Relaxed point defects in BaRu3Sn6 (Cmcm)

Each is one defect in a periodic cell, named by the atoms that it adds and removes. Nearby atoms may have rearranged, and its site needn't be the most stable one. Unless it was free, the lattice is the bulk crystal's, which may come from another functional.

One interstitial H atom (Ba4HRu12Sn24), relaxed in r2SCAN with the lattice free:
41
Lattice="8.146 0 0 -12.219 -13.1558 -4.4954 -24.438 -26.3115 -17.9817" pbc="T T T"
Ba -28.511 -37.046 -21.332
Sn -24.438 -32.894 -19.083
Ru -26.939 -31.943 -19.083
Ru -21.936 -31.943 -19.083
Sn -20.364 -29.838 -19.083
Sn -25.979 -30.953 -16.826
Sn -22.896 -30.953 -16.826
Sn -21.914 -27.522 -16.836
Sn -18.815 -27.522 -16.836
Ru -20.364 -25.289 -16.835
Ru -20.364 -27.253 -14.587
Sn -21.914 -25.02 -14.587
Sn -18.815 -25.02 -14.587
Sn -17.87 -21.644 -14.587
Sn -14.713 -21.644 -14.587
Sn -16.291 -19.713 -12.471
Ba -16.291 -23.89 -12.339
Sn -20.364 -22.715 -12.341
Ru -18.805 -20.603 -12.336
Ru -13.778 -20.603 -12.336
Sn -12.218 -19.753 -10.092
H -16.291 -19.631 -10.092
Ru -14.759 -18.796 -10.092
Ru -9.678 -18.796 -10.092
Sn -8.145 -16.662 -10.092
Ba -12.218 -15.481 -10.092
Sn -13.76 -17.797 -7.853
Sn -10.677 -17.797 -7.853
Sn -9.695 -14.367 -7.843
Sn -6.596 -14.367 -7.843
Ru -8.145 -12.133 -7.844
Ru -8.145 -14.105 -5.597
Sn -9.692 -11.87 -5.597
Sn -6.599 -11.87 -5.597
Sn -5.644 -8.482 -5.597
Sn -2.501 -8.482 -5.597
Ru -6.586 -7.447 -3.352
Ru -1.559 -7.447 -3.352
Sn -8.145 -9.559 -3.347
Sn -4.072 -6.557 -3.217
Ba 0.001 -2.364 -1.101
